Relaxed crystal structures

ZrAg20Au15 (Pmm2), relaxed in r2SCAN:
{"group": "Pmm2", "cell": {"a": 8.226, "b": 8.757, "c": 8.744}, "sites": [["Zr", "1a", 0, 0, 0], ["Ag", "1a", 0, 0, 0.3453], ["Ag", "1c", 0.5, 0, 0.3535], ["Ag", "2f", 0.2523, 0.5, 0.853], ["Ag", "2g", 0, 0.3328, 0.6871], ["Ag", "2g", 0, 0.3365, 0.0214], ["Ag", "2h", 0.5, 0.3341, 0.0192], ["Ag", "2h", 0.5, 0.3353, 0.6844], ["Ag", "4i", 0.2513, 0.1669, 0.1875], ["Ag", "4i", 0.2523, 0.1665, 0.5194], ["Au", "1a", 0, 0, 0.6761], ["Au", "1c", 0.5, 0, 0.0232], ["Au", "1c", 0.5, 0, 0.6866], ["Au", "2f", 0.2463, 0.5, 0.5218], ["Au", "2f", 0.2512, 0.5, 0.186], ["Au", "2g", 0, 0.3294, 0.3524], ["Au", "2h", 0.5, 0.333, 0.3538], ["Au", "4i", 0.2496, 0.1693, 0.8548]]}

TiAg20Au15 (Pmm2), relaxed in r2SCAN:
{"group": "Pmm2", "cell": {"a": 8.204, "b": 8.734, "c": 8.726}, "sites": [["Ti", "1a", 0, 0, 0], ["Ag", "1a", 0, 0, 0.3443], ["Ag", "1c", 0.5, 0, 0.3532], ["Ag", "2f", 0.2514, 0.5, 0.8532], ["Ag", "2g", 0, 0.3334, 0.6867], ["Ag", "2g", 0, 0.3338, 0.0209], ["Ag", "2h", 0.5, 0.3335, 0.0189], ["Ag", "2h", 0.5, 0.3341, 0.6858], ["Ag", "4i", 0.2491, 0.1657, 0.1858], ["Ag", "4i", 0.251, 0.1662, 0.5194], ["Au", "1a", 0, 0, 0.68], ["Au", "1c", 0.5, 0, 0.023], ["Au", "1c", 0.5, 0, 0.6865], ["Au", "2f", 0.2479, 0.5, 0.5217], ["Au", "2f", 0.2508, 0.5, 0.1856], ["Au", "2g", 0, 0.3299, 0.3525], ["Au", "2h", 0.5, 0.3321, 0.3533], ["Au", "4i", 0.2467, 0.167, 0.8561]]}

TiAg20Au15 (Pmm2), relaxed in PBEsol:
{"group": "Pmm2", "cell": {"a": 8.085, "b": 8.633, "c": 8.641}, "sites": [["Ti", "1a", 0, 0, 0], ["Ag", "1a", 0, 0, 0.3441], ["Ag", "1c", 0.5, 0, 0.3503], ["Ag", "2f", 0.2514, 0.5, 0.8513], ["Ag", "2g", 0, 0.3334, 0.019], ["Ag", "2g", 0, 0.3338, 0.6843], ["Ag", "2h", 0.5, 0.3326, 0.0167], ["Ag", "2h", 0.5, 0.3336, 0.684], ["Ag", "4i", 0.2478, 0.1654, 0.1835], ["Ag", "4i", 0.2511, 0.166, 0.5172], ["Au", "1a", 0, 0, 0.6801], ["Au", "1c", 0.5, 0, 0.0201], ["Au", "1c", 0.5, 0, 0.6853], ["Au", "2f", 0.2488, 0.5, 0.5194], ["Au", "2f", 0.251, 0.5, 0.1833], ["Au", "2g", 0, 0.3311, 0.3508], ["Au", "2h", 0.5, 0.3319, 0.3507], ["Au", "4i", 0.2457, 0.1667, 0.8538]]}

Ag20Au15Sn (Pmm2), relaxed in r2SCAN:
{"group": "Pmm2", "cell": {"a": 8.179, "b": 8.797, "c": 8.77}, "sites": [["Ag", "1a", 0, 0, 0], ["Ag", "1c", 0.5, 0, 0.0022], ["Ag", "2f", 0.2497, 0.5, 0.501], ["Ag", "2g", 0, 0.3341, 0.6681], ["Ag", "2g", 0, 0.3346, 0.3345], ["Ag", "2h", 0.5, 0.334, 0.6676], ["Ag", "2h", 0.5, 0.3366, 0.3334], ["Ag", "4i", 0.2468, 0.1682, 0.1655], ["Ag", "4i", 0.2493, 0.1667, 0.8351], ["Au", "1a", 0, 0, 0.332], ["Au", "1a", 0, 0, 0.6695], ["Au", "1c", 0.5, 0, 0.6763], ["Au", "2f", 0.2496, 0.5, 0.1686], ["Au", "2f", 0.2505, 0.5, 0.8317], ["Au", "2g", 0, 0.333, 1], ["Au", "2h", 0.5, 0.3318, 0.0003], ["Au", "4i", 0.2483, 0.1707, 0.5018], ["Sn", "1c", 0.5, 0, 0.3424]]}

Ag20Au15Ga (Pmm2), relaxed in r2SCAN:
{"group": "Pmm2", "cell": {"a": 8.237, "b": 8.712, "c": 8.698}, "sites": [["Ag", "1a", 0, 0, 0], ["Ag", "1c", 0.5, 0, 0.0061], ["Ag", "2f", 0.2494, 0.5, 0.4988], ["Ag", "2g", 0, 0.3331, 0.3336], ["Ag", "2g", 0, 0.3328, 0.6655], ["Ag", "2h", 0.5, 0.3327, 0.3315], ["Ag", "2h", 0.5, 0.3342, 0.6659], ["Ag", "4i", 0.2497, 0.1661, 0.8338], ["Ag", "4i", 0.2512, 0.1658, 0.167], ["Au", "1a", 0, 0, 0.3306], ["Au", "1a", 0, 0, 0.6669], ["Au", "1c", 0.5, 0, 0.6715], ["Au", "2f", 0.2495, 0.5, 0.1677], ["Au", "2f", 0.2499, 0.5, 0.8303], ["Au", "2g", 0, 0.3317, 0.9998], ["Au", "2h", 0.5, 0.3316, 0.9989], ["Au", "4i", 0.2531, 0.1674, 0.4978], ["Ga", "1c", 0.5, 0, 0.3492]]}

MnAg20Au15 (Pmm2), relaxed in r2SCAN:
{"group": "Pmm2", "cell": {"a": 8.173, "b": 8.733, "c": 8.744}, "sites": [["Mn", "1a", 0, 0, 0], ["Ag", "1a", 0, 0, 0.3426], ["Ag", "1c", 0.5, 0, 0.348], ["Ag", "2f", 0.2508, 0.5, 0.8488], ["Ag", "2g", 0, 0.3329, 0.0159], ["Ag", "2g", 0, 0.3333, 0.6824], ["Ag", "2h", 0.5, 0.3332, 0.0147], ["Ag", "2h", 0.5, 0.3336, 0.6817], ["Ag", "4i", 0.2481, 0.1654, 0.1808], ["Ag", "4i", 0.2504, 0.1662, 0.5146], ["Au", "1a", 0, 0, 0.6786], ["Au", "1c", 0.5, 0, 0.0178], ["Au", "1c", 0.5, 0, 0.6806], ["Au", "2f", 0.2486, 0.5, 0.5172], ["Au", "2f", 0.2506, 0.5, 0.1804], ["Au", "2g", 0, 0.3304, 0.348], ["Au", "2h", 0.5, 0.3316, 0.3486], ["Au", "4i", 0.2472, 0.1669, 0.8509]]}

VAg20Au15 (Pmm2), relaxed in r2SCAN:
{"group": "Pmm2", "cell": {"a": 8.188, "b": 8.734, "c": 8.727}, "sites": [["V", "1a", 0, 0, 0], ["Ag", "1a", 0, 0, 0.3421], ["Ag", "1c", 0.5, 0, 0.3485], ["Ag", "2f", 0.2508, 0.5, 0.8488], ["Ag", "2g", 0, 0.3332, 0.016], ["Ag", "2g", 0, 0.3334, 0.6825], ["Ag", "2h", 0.5, 0.3332, 0.0146], ["Ag", "2h", 0.5, 0.3338, 0.6813], ["Ag", "4i", 0.2485, 0.1656, 0.1813], ["Ag", "4i", 0.2503, 0.1662, 0.5149], ["Au", "1a", 0, 0, 0.6779], ["Au", "1c", 0.5, 0, 0.0186], ["Au", "1c", 0.5, 0, 0.6811], ["Au", "2f", 0.2485, 0.5, 0.5172], ["Au", "2f", 0.2507, 0.5, 0.1807], ["Au", "2g", 0, 0.3305, 0.3483], ["Au", "2h", 0.5, 0.3319, 0.3487], ["Au", "4i", 0.2474, 0.1668, 0.851]]}

CrAg20Au15 (Pmm2), relaxed in r2SCAN:
{"group": "Pmm2", "cell": {"a": 8.16, "b": 8.751, "c": 8.742}, "sites": [["Cr", "1a", 0, 0, 0], ["Ag", "1a", 0, 0, 0.3403], ["Ag", "1c", 0.5, 0, 0.3448], ["Ag", "2f", 0.2507, 0.5, 0.8448], ["Ag", "2g", 0, 0.3329, 0.0119], ["Ag", "2g", 0, 0.3331, 0.6787], ["Ag", "2h", 0.5, 0.3333, 0.0111], ["Ag", "2h", 0.5, 0.3338, 0.6776], ["Ag", "4i", 0.2489, 0.1657, 0.1776], ["Ag", "4i", 0.2501, 0.1662, 0.5112], ["Au", "1a", 0, 0, 0.6761], ["Au", "1c", 0.5, 0, 0.0143], ["Au", "1c", 0.5, 0, 0.677], ["Au", "2f", 0.2483, 0.5, 0.5133], ["Au", "2f", 0.2504, 0.5, 0.1765], ["Au", "2g", 0, 0.3302, 0.3441], ["Au", "2h", 0.5, 0.3318, 0.3451], ["Au", "4i", 0.2481, 0.1674, 0.8466]]}
